Relaxed surfaces of MgPdAu6 (Fmmm)

Miller indices refer to the conventional cell with roughly a = 5.8 Å, b = 11.6 Å, c = 8.2 Å. A slab's termination, or an adsorbate's site, needn't be the most stable one. Unless it was free, the lattice is the bulk crystal's, which may come from another functional.

A (021) slab (24 Au, 4 Mg and 4 Pd atoms), relaxed in RPBE:
32
Lattice="5.8717 0 0 -2.9358 10.1749 0 0 0 21.6178" pbc="T T F"
Au 2.929 1.704 7.131
Au -1.475 9.306 7.127
Au 1.465 9.303 7.13
Au -0.007 1.756 7.209
Au 1.477 4.279 7.176
Au 4.381 4.279 7.18
Mg -0.009 6.813 7.235
Pd 2.93 6.796 7.299
Au 1.461 0.944 9.648
Au 4.402 0.943 9.647
Pd -0.003 3.455 9.618
Mg 2.932 3.459 9.566
Au -1.462 5.972 9.604
Au 1.459 5.971 9.602
Au 2.933 8.545 9.598
Au -0.003 8.581 9.612
Pd 2.939 0.145 12
Au 1.475 2.657 11.97
Au 4.406 2.658 11.97
Au 0.003 5.194 12.005
Au 2.938 5.23 12.02
Au -1.459 7.804 12.016
Au 1.462 7.804 12.014
Mg 0.003 0.141 12.052
Pd 2.942 6.98 14.318
Au 2.943 1.845 14.409
Mg 0.009 6.962 14.382
Au -1.477 9.496 14.442
Au 1.491 9.496 14.438
Au 0.007 1.896 14.487
Au 1.475 4.469 14.49
Au 4.407 4.472 14.488

A (021) slab with H added as an adsorbate (48 Au, 1 H, 8 Mg and 8 Pd atoms), relaxed in RPBE with the first 32 atoms held:
65
Lattice="2.9358 10.1749 0 -11.7434 0 0 0 0 21.6178" pbc="T T F"
Au -8.814 1.704 5.881
Au -2.942 1.704 5.881
Au -10.266 4.279 5.926
Au -7.362 4.279 5.93
Au -4.395 4.279 5.926
Au -1.491 4.279 5.93
Au -7.347 9.306 5.877
Au -4.407 9.303 5.88
Au -1.475 9.306 5.877
Au 1.465 9.303 5.88
Au -5.879 1.756 5.959
Au -0.007 1.756 5.959
Pd -8.813 6.796 6.049
Mg -5.881 6.813 5.985
Pd -2.942 6.796 6.049
Mg -0.009 6.813 5.985
Mg -8.811 3.459 8.316
Mg -2.939 3.459 8.316
Au -8.81 8.545 8.348
Au -2.938 8.545 8.348
Au -10.283 0.944 8.398
Au -7.342 0.943 8.397
Au -4.411 0.944 8.398
Au -1.47 0.943 8.397
Pd -5.875 3.455 8.368
Pd -0.003 3.455 8.368
Au -7.334 5.972 8.354
Au -4.413 5.971 8.352
Au -1.462 5.972 8.354
Au 1.459 5.971 8.352
Au -5.875 8.581 8.362
Au -0.003 8.581 8.362
Pd -8.801 0.133 10.74
Au -10.265 2.66 10.734
Au -7.343 2.663 10.734
Au -4.398 2.659 10.715
Au -1.467 2.661 10.716
Mg -5.869 0.144 10.802
Mg 0.006 0.144 10.798
Pd -2.93 0.151 10.754
Au -8.803 5.217 10.756
Au -5.878 5.193 10.759
Au -2.932 5.233 10.757
Au 0.02 5.194 10.758
Au -7.338 7.796 10.772
Au -4.409 7.802 10.759
Au -1.451 7.807 10.759
Au 1.473 7.799 10.774
Pd -8.799 6.947 13.124
Mg -5.848 6.971 13.131
Pd -2.92 6.983 13.06
Mg -0.001 6.975 13.133
Au -8.8 1.804 13.15
Au -5.865 1.909 13.247
Au -2.927 1.851 13.155
Au 0.012 1.909 13.248
Au -4.388 4.472 13.226
Au -1.462 4.473 13.221
Au -7.36 9.487 13.187
Au -4.368 9.495 13.19
Au -1.474 9.507 13.193
Au 1.498 9.507 13.183
Au -10.312 4.449 13.315
Au -7.282 4.455 13.309
H -8.799 5.426 14.044

A (021) slab with H added as an adsorbate (48 Au, 1 H, 8 Mg and 8 Pd atoms), relaxed in RPBE with the first 32 atoms held:
65
Lattice="2.9358 10.1749 0 -11.7434 0 0 0 0 21.6178" pbc="T T F"
Au -8.814 1.704 5.881
Au -2.942 1.704 5.881
Au -10.266 4.279 5.926
Au -7.362 4.279 5.93
Au -4.395 4.279 5.926
Au -1.491 4.279 5.93
Au -7.347 9.306 5.877
Au -4.407 9.303 5.88
Au -1.475 9.306 5.877
Au 1.465 9.303 5.88
Au -5.879 1.756 5.959
Au -0.007 1.756 5.959
Pd -8.813 6.796 6.049
Mg -5.881 6.813 5.985
Pd -2.942 6.796 6.049
Mg -0.009 6.813 5.985
Mg -8.811 3.459 8.316
Mg -2.939 3.459 8.316
Au -8.81 8.545 8.348
Au -2.938 8.545 8.348
Au -10.283 0.944 8.398
Au -7.342 0.943 8.397
Au -4.411 0.944 8.398
Au -1.47 0.943 8.397
Pd -5.875 3.455 8.368
Pd -0.003 3.455 8.368
Au -7.334 5.972 8.354
Au -4.413 5.971 8.352
Au -1.462 5.972 8.354
Au 1.459 5.971 8.352
Au -5.875 8.581 8.362
Au -0.003 8.581 8.362
Au -10.263 2.664 10.714
Au -7.337 2.662 10.717
Au -4.4 2.659 10.719
Au -1.47 2.668 10.715
Au 1.463 7.814 10.748
Pd -8.809 0.145 10.753
Mg -5.868 0.145 10.8
Pd -2.902 0.147 10.771
Mg -0.009 0.139 10.82
Au -5.864 5.204 10.751
Au -2.929 5.236 10.77
Au 0.013 5.201 10.759
Au -8.805 5.255 10.789
Au -7.335 7.8 10.783
Au -4.402 7.814 10.757
Au -1.446 7.815 10.775
Pd -8.849 6.989 13.142
Mg -5.844 6.966 13.13
Pd -2.935 6.984 13.069
Mg 0.003 6.959 13.149
Au -2.928 1.838 13.153
Au -8.795 1.869 13.16
Au -0.001 1.886 13.231
Au -7.327 4.497 13.225
Au -4.384 4.458 13.238
Au -1.459 4.48 13.236
Au -7.317 9.518 13.177
Au -4.385 9.509 13.196
Au -1.516 9.512 13.189
Au -5.866 1.916 13.254
Au -10.273 4.439 13.254
Au 1.444 9.519 13.306
H 1.878 7.967 14.175

A (021) slab with H added as an adsorbate (48 Au, 1 H, 8 Mg and 8 Pd atoms), relaxed in RPBE with the first 32 atoms held:
65
Lattice="2.9358 10.1749 0 -11.7434 0 0 0 0 21.6178" pbc="T T F"
Au -8.814 1.704 5.881
Au -2.942 1.704 5.881
Au -10.266 4.279 5.926
Au -7.362 4.279 5.93
Au -4.395 4.279 5.926
Au -1.491 4.279 5.93
Au -7.347 9.306 5.877
Au -4.407 9.303 5.88
Au -1.475 9.306 5.877
Au 1.465 9.303 5.88
Au -5.879 1.756 5.959
Au -0.007 1.756 5.959
Pd -8.813 6.796 6.049
Mg -5.881 6.813 5.985
Pd -2.942 6.796 6.049
Mg -0.009 6.813 5.985
Mg -8.811 3.459 8.316
Mg -2.939 3.459 8.316
Au -8.81 8.545 8.348
Au -2.938 8.545 8.348
Au -10.283 0.944 8.398
Au -7.342 0.943 8.397
Au -4.411 0.944 8.398
Au -1.47 0.943 8.397
Pd -5.875 3.455 8.368
Pd -0.003 3.455 8.368
Au -7.334 5.972 8.354
Au -4.413 5.971 8.352
Au -1.462 5.972 8.354
Au 1.459 5.971 8.352
Au -5.875 8.581 8.362
Au -0.003 8.581 8.362
Au -10.272 2.656 10.714
Au -7.341 2.662 10.717
Au -4.39 2.662 10.714
Au -1.465 2.662 10.713
Pd -8.78 0.14 10.769
Mg -5.867 0.147 10.807
Pd -2.949 0.142 10.768
Mg 0.006 0.147 10.801
Au -8.803 5.233 10.768
Au -5.862 5.199 10.752
Au 0.005 5.202 10.751
Au -2.93 5.253 10.788
Au -7.328 7.813 10.763
Au -4.401 7.808 10.767
Au -1.459 7.809 10.767
Au 1.467 7.814 10.762
Pd -8.8 6.982 13.069
Mg -5.879 6.958 13.131
Pd -2.918 6.989 13.149
Mg 0.034 6.956 13.131
Au -8.803 1.854 13.157
Au -5.86 1.914 13.221
Au -2.918 1.856 13.156
Au -10.262 4.46 13.238
Au -7.333 4.476 13.238
Au -4.389 4.48 13.245
Au -1.458 4.468 13.232
Au -7.357 9.5 13.199
Au -4.44 9.514 13.23
Au -1.406 9.517 13.233
Au 1.509 9.505 13.197
Au 0.012 1.902 13.25
H -2.917 8.577 13.979

A (021) slab with H added as an adsorbate (48 Au, 1 H, 8 Mg and 8 Pd atoms), relaxed in RPBE with the first 32 atoms held:
65
Lattice="2.9358 10.1749 0 -11.7434 0 0 0 0 21.6178" pbc="T T F"
Au -8.814 1.704 5.881
Au -2.942 1.704 5.881
Au -10.266 4.279 5.926
Au -7.362 4.279 5.93
Au -4.395 4.279 5.926
Au -1.491 4.279 5.93
Au -7.347 9.306 5.877
Au -4.407 9.303 5.88
Au -1.475 9.306 5.877
Au 1.465 9.303 5.88
Au -5.879 1.756 5.959
Au -0.007 1.756 5.959
Pd -8.813 6.796 6.049
Mg -5.881 6.813 5.985
Pd -2.942 6.796 6.049
Mg -0.009 6.813 5.985
Mg -8.811 3.459 8.316
Mg -2.939 3.459 8.316
Au -8.81 8.545 8.348
Au -2.938 8.545 8.348
Au -10.283 0.944 8.398
Au -7.342 0.943 8.397
Au -4.411 0.944 8.398
Au -1.47 0.943 8.397
Pd -5.875 3.455 8.368
Pd -0.003 3.455 8.368
Au -7.334 5.972 8.354
Au -4.413 5.971 8.352
Au -1.462 5.972 8.354
Au 1.459 5.971 8.352
Au -5.875 8.581 8.362
Au -0.003 8.581 8.362
Pd -8.803 0.139 10.746
Au -10.271 2.653 10.723
Au -7.343 2.677 10.739
Au -4.402 2.657 10.719
Au -1.47 2.658 10.719
Au 0.006 5.202 10.748
Mg -5.879 0.145 10.8
Pd -2.94 0.149 10.752
Mg -0.003 0.14 10.8
Au -8.798 5.223 10.768
Au -5.872 5.193 10.759
Au -2.933 5.234 10.759
Au -7.333 7.805 10.755
Au -4.418 7.8 10.765
Au -1.458 7.812 10.757
Au 1.478 7.793 10.794
Pd -8.773 6.97 13.129
Mg -5.88 6.961 13.132
Pd -2.936 6.985 13.059
Mg -0.02 6.97 13.132
Au -8.809 1.838 13.155
Au -2.936 1.841 13.16
Au -0.008 1.885 13.244
Au -10.317 4.455 13.208
Au -4.385 4.473 13.216
Au -1.472 4.471 13.231
Au -7.356 9.513 13.185
Au -4.388 9.496 13.189
Au -1.498 9.515 13.188
Au 1.481 9.485 13.184
Au -5.877 1.917 13.252
Au -7.344 4.405 13.362
H -7.775 5.978 14.16

A (021) slab with CO added as an adsorbate (48 Au, 1 C, 8 Mg, 1 O and 8 Pd atoms), relaxed in RPBE with the first 32 atoms held:
66
Lattice="2.9358 10.1749 0 -11.7434 0 0 0 0 21.6178" pbc="T T F"
Au -8.814 1.704 5.881
Au -2.942 1.704 5.881
Au -10.266 4.279 5.926
Au -7.362 4.279 5.93
Au -4.395 4.279 5.926
Au -1.491 4.279 5.93
Au -7.347 9.306 5.877
Au -4.407 9.303 5.88
Au -1.475 9.306 5.877
Au 1.465 9.303 5.88
Au -5.879 1.756 5.959
Au -0.007 1.756 5.959
Pd -8.813 6.796 6.049
Mg -5.881 6.813 5.985
Pd -2.942 6.796 6.049
Mg -0.009 6.813 5.985
Mg -8.811 3.459 8.316
Mg -2.939 3.459 8.316
Au -8.81 8.545 8.348
Au -2.938 8.545 8.348
Au -10.283 0.944 8.398
Au -7.342 0.943 8.397
Au -4.411 0.944 8.398
Au -1.47 0.943 8.397
Pd -5.875 3.455 8.368
Pd -0.003 3.455 8.368
Au -7.334 5.972 8.354
Au -4.413 5.971 8.352
Au -1.462 5.972 8.354
Au 1.459 5.971 8.352
Au -5.875 8.581 8.362
Au -0.003 8.581 8.362
Pd -8.8 0.141 10.747
Pd -2.933 0.141 10.744
Au -10.27 2.659 10.713
Au -7.341 2.665 10.715
Au -4.391 2.668 10.708
Au -1.47 2.667 10.707
Au -5.862 5.207 10.747
Au 0.004 5.208 10.748
Au 1.459 7.816 10.75
Mg 0.004 0.148 10.796
Mg -5.867 0.15 10.784
Au -8.803 5.236 10.761
Au -2.93 5.268 10.803
Au -7.323 7.818 10.751
Au -4.38 7.795 10.822
Au -1.483 7.793 10.822
Au -2.912 1.866 13.149
Pd -8.798 6.992 13.052
Mg -5.907 6.974 13.109
Mg 0.059 6.973 13.109
Au -8.814 1.878 13.156
Au -5.871 1.915 13.244
Au 0.019 1.889 13.248
Au -4.422 4.426 13.203
Au -1.425 4.422 13.196
Au -10.257 4.48 13.238
Au -7.339 4.486 13.233
Au -7.353 9.506 13.193
Au 1.5 9.51 13.183
Au -4.394 9.57 13.165
Au -1.46 9.565 13.165
Pd -2.924 7.009 13.302
C -2.931 6.877 15.209
O -2.937 6.826 16.362

A (101) slab (24 Au, 4 Mg and 4 Pd atoms), relaxed in RPBE:
32
Lattice="5.0657 0 0 0 11.8928 0 0 0 21.4975" pbc="T T F"
Au 0.773 1.455 7.13
Au 3.33 2.964 7.121
Au 0.808 4.48 7.118
Au 0.808 7.413 7.118
Au 3.33 8.929 7.121
Au 0.773 10.438 7.13
Mg 3.354 5.946 7.198
Pd 3.326 0 7.268
Mg 5.047 0 9.493
Au 2.501 1.466 9.563
Au 5.048 3.016 9.556
Au 2.519 4.508 9.587
Pd 5.063 5.946 9.558
Au 2.519 7.385 9.587
Au 5.048 8.877 9.556
Au 2.501 10.427 9.563
Pd 1.704 0 11.939
Au 4.248 1.439 11.91
Au 1.719 2.931 11.941
Au 4.266 4.481 11.934
Au 4.266 7.412 11.934
Au 1.719 8.962 11.941
Au 4.248 10.454 11.91
Mg 1.72 5.946 12.005
Pd 3.441 5.946 14.23
Mg 3.413 0 14.3
Au 0.893 1.466 14.379
Au 3.437 2.983 14.376
Au 0.928 4.491 14.368
Au 0.928 7.401 14.368
Au 3.437 8.91 14.376
Au 0.893 10.426 14.379

A (101) slab with H added as an adsorbate (48 Au, 1 H, 8 Mg and 8 Pd atoms), relaxed in RPBE with the first 32 atoms held:
65
Lattice="10.1314 0 0 0 11.8928 0 0 0 21.4975" pbc="T T F"
Au 0.773 1.455 5.88
Au 5.839 1.455 5.88
Au 3.33 2.964 5.871
Au 8.396 2.964 5.871
Au 0.808 4.48 5.868
Au 5.874 4.48 5.868
Mg 3.354 5.946 5.948
Mg 8.42 5.946 5.948
Au 0.808 7.413 5.868
Au 5.874 7.413 5.868
Au 3.33 8.929 5.871
Au 8.396 8.929 5.871
Au 0.773 10.438 5.88
Au 5.839 10.438 5.88
Pd 3.326 0 6.018
Pd 8.392 0 6.018
Mg 5.047 0 8.243
Mg 10.113 0 8.243
Au 2.501 1.466 8.313
Au 7.567 1.466 8.313
Au 5.048 3.016 8.306
Au 10.114 3.016 8.306
Au 2.519 4.508 8.337
Au 7.584 4.508 8.337
Pd 5.063 5.946 8.308
Pd 10.129 5.946 8.308
Au 2.519 7.385 8.337
Au 7.584 7.385 8.337
Au 5.048 8.877 8.306
Au 10.114 8.877 8.306
Au 2.501 10.427 8.313
Au 7.567 10.427 8.313
Pd 1.708 0.001 10.677
Pd 6.781 0.001 10.692
Au 4.253 1.436 10.654
Au 9.323 1.434 10.655
Au 1.725 2.937 10.699
Au 6.789 2.93 10.685
Au 4.261 4.489 10.69
Au 9.349 4.482 10.691
Mg 1.715 5.948 10.744
Mg 6.788 5.947 10.738
Au 4.261 7.405 10.69
Au 9.349 7.413 10.69
Au 1.725 8.958 10.699
Au 6.789 8.965 10.685
Au 4.253 10.459 10.653
Au 9.323 10.46 10.654
Mg 3.417 0.001 13.048
Pd 3.392 5.948 13.019
Pd 8.46 5.949 12.955
Mg 8.482 0.002 13.056
Au 0.889 1.455 13.124
Au 5.979 1.468 13.124
Au 3.46 2.941 13.124
Au 8.51 2.982 13.116
Au 5.981 4.489 13.097
Au 5.981 7.406 13.097
Au 8.508 8.916 13.117
Au 3.459 8.954 13.125
Au 0.889 10.443 13.123
Au 5.977 10.428 13.125
Au 0.899 4.429 13.155
Au 0.897 7.468 13.15
H 1.83 5.939 13.882

A (101) slab with H added as an adsorbate (48 Au, 1 H, 8 Mg and 8 Pd atoms), relaxed in RPBE with the first 32 atoms held:
65
Lattice="10.1314 0 0 0 11.8928 0 0 0 21.4975" pbc="T T F"
Au 0.773 1.455 5.88
Au 5.839 1.455 5.88
Au 3.33 2.964 5.871
Au 8.396 2.964 5.871
Au 0.808 4.48 5.868
Au 5.874 4.48 5.868
Mg 3.354 5.946 5.948
Mg 8.42 5.946 5.948
Au 0.808 7.413 5.868
Au 5.874 7.413 5.868
Au 3.33 8.929 5.871
Au 8.396 8.929 5.871
Au 0.773 10.438 5.88
Au 5.839 10.438 5.88
Pd 3.326 0 6.018
Pd 8.392 0 6.018
Mg 5.047 0 8.243
Mg 10.113 0 8.243
Au 2.501 1.466 8.313
Au 7.567 1.466 8.313
Au 5.048 3.016 8.306
Au 10.114 3.016 8.306
Au 2.519 4.508 8.337
Au 7.584 4.508 8.337
Pd 5.063 5.946 8.308
Pd 10.129 5.946 8.308
Au 2.519 7.385 8.337
Au 7.584 7.385 8.337
Au 5.048 8.877 8.306
Au 10.114 8.877 8.306
Au 2.501 10.427 8.313
Au 7.567 10.427 8.313
Pd 1.702 0.005 10.686
Pd 6.776 0.002 10.684
Au 4.244 1.449 10.676
Au 9.315 1.443 10.658
Au 1.723 2.934 10.691
Au 6.784 2.933 10.686
Au 4.263 4.488 10.68
Au 9.355 4.481 10.695
Mg 1.714 5.952 10.747
Mg 6.783 5.952 10.733
Au 4.254 7.409 10.694
Au 9.329 7.422 10.68
Au 1.73 8.969 10.69
Au 6.787 8.966 10.684
Au 4.254 10.469 10.653
Au 9.32 10.461 10.659
Pd 3.415 5.951 13.022
Pd 8.477 5.968 12.957
Mg 3.415 0.008 13.055
Mg 8.47 0.005 13.054
Au 0.879 1.456 13.109
Au 5.973 1.468 13.12
Au 3.472 2.937 13.148
Au 8.506 2.989 13.123
Au 6.004 4.506 13.094
Au 5.979 7.418 13.095
Au 0.909 7.457 13.092
Au 3.441 8.938 13.123
Au 8.492 8.93 13.127
Au 0.891 10.435 13.13
Au 5.957 10.429 13.123
Au 0.843 4.539 13.165
H 2.544 4.645 13.846

A (101) slab with H added as an adsorbate (48 Au, 1 H, 8 Mg and 8 Pd atoms), relaxed in RPBE with the first 32 atoms held:
65
Lattice="10.1314 0 0 0 11.8928 0 0 0 21.4975" pbc="T T F"
Au 0.773 1.455 5.88
Au 5.839 1.455 5.88
Au 3.33 2.964 5.871
Au 8.396 2.964 5.871
Au 0.808 4.48 5.868
Au 5.874 4.48 5.868
Mg 3.354 5.946 5.948
Mg 8.42 5.946 5.948
Au 0.808 7.413 5.868
Au 5.874 7.413 5.868
Au 3.33 8.929 5.871
Au 8.396 8.929 5.871
Au 0.773 10.438 5.88
Au 5.839 10.438 5.88
Pd 3.326 0 6.018
Pd 8.392 0 6.018
Mg 5.047 0 8.243
Mg 10.113 0 8.243
Au 2.501 1.466 8.313
Au 7.567 1.466 8.313
Au 5.048 3.016 8.306
Au 10.114 3.016 8.306
Au 2.519 4.508 8.337
Au 7.584 4.508 8.337
Pd 5.063 5.946 8.308
Pd 10.129 5.946 8.308
Au 2.519 7.385 8.337
Au 7.584 7.385 8.337
Au 5.048 8.877 8.306
Au 10.114 8.877 8.306
Au 2.501 10.427 8.313
Au 7.567 10.427 8.313
Au 4.263 10.475 10.636
Au 9.332 10.462 10.641
Pd 1.721 0.005 10.703
Au 4.265 1.436 10.666
Au 9.33 1.441 10.657
Au 1.74 2.938 10.691
Au 6.806 2.932 10.681
Au 4.281 4.478 10.676
Au 9.351 4.481 10.68
Mg 6.795 5.942 10.729
Mg 1.729 5.951 10.739
Au 4.261 7.445 10.697
Au 9.334 7.422 10.676
Au 1.753 8.982 10.719
Au 6.779 8.986 10.704
Pd 6.785 11.89 10.718
Mg 3.411 0.015 13.037
Mg 8.478 0.013 13.047
Pd 3.441 5.944 12.952
Pd 8.542 5.937 12.962
Au 0.911 1.477 13.135
Au 5.968 1.512 13.126
Au 3.445 2.983 13.136
Au 8.526 2.982 13.127
Au 0.943 4.483 13.109
Au 6.01 4.471 13.104
Au 6.033 7.34 13.059
Au 0.94 7.402 13.084
Au 8.503 8.917 13.11
Au 0.846 10.456 13.129
Au 5.974 10.465 13.17
Au 3.396 8.875 13.256
H 4.418 10.058 14.107

A (101) slab with CO added as an adsorbate (48 Au, 1 C, 8 Mg, 1 O and 8 Pd atoms), relaxed in RPBE with the first 32 atoms held:
66
Lattice="10.1314 0 0 0 11.8928 0 0 0 21.4975" pbc="T T F"
Au 0.773 1.455 5.88
Au 5.839 1.455 5.88
Au 3.33 2.964 5.871
Au 8.396 2.964 5.871
Au 0.808 4.48 5.868
Au 5.874 4.48 5.868
Mg 3.354 5.946 5.948
Mg 8.42 5.946 5.948
Au 0.808 7.413 5.868
Au 5.874 7.413 5.868
Au 3.33 8.929 5.871
Au 8.396 8.929 5.871
Au 0.773 10.438 5.88
Au 5.839 10.438 5.88
Pd 3.326 0 6.018
Pd 8.392 0 6.018
Mg 5.047 0 8.243
Mg 10.113 0 8.243
Au 2.501 1.466 8.313
Au 7.567 1.466 8.313
Au 5.048 3.016 8.306
Au 10.114 3.016 8.306
Au 2.519 4.508 8.337
Au 7.584 4.508 8.337
Pd 5.063 5.946 8.308
Pd 10.129 5.946 8.308
Au 2.519 7.385 8.337
Au 7.584 7.385 8.337
Au 5.048 8.877 8.306
Au 10.114 8.877 8.306
Au 2.501 10.427 8.313
Au 7.567 10.427 8.313
Au 4.269 1.44 10.644
Au 4.27 10.453 10.644
Pd 1.72 0 10.677
Pd 6.788 0 10.68
Au 9.331 1.433 10.652
Au 1.742 2.937 10.689
Au 6.784 2.937 10.685
Au 4.238 4.519 10.737
Au 9.332 4.47 10.677
Mg 1.709 5.947 10.724
Mg 6.791 5.947 10.742
Au 4.238 7.374 10.737
Au 9.332 7.422 10.678
Au 1.742 8.956 10.689
Au 6.784 8.956 10.685
Au 9.332 10.46 10.653
Mg 3.447 0 13.039
Pd 8.56 5.946 12.957
Mg 8.512 0 13.054
Au 0.919 1.457 13.119
Au 6.004 1.455 13.123
Au 3.472 2.91 13.113
Au 8.55 2.958 13.126
Au 0.957 4.482 13.067
Au 6.086 4.463 13.104
Au 0.957 7.411 13.067
Au 6.086 7.429 13.104
Au 8.55 8.935 13.126
Au 3.473 8.983 13.113
Au 0.919 10.436 13.119
Au 6.004 10.438 13.123
Pd 3.578 5.947 13.22
C 3.412 5.949 15.14
O 3.328 5.95 16.289
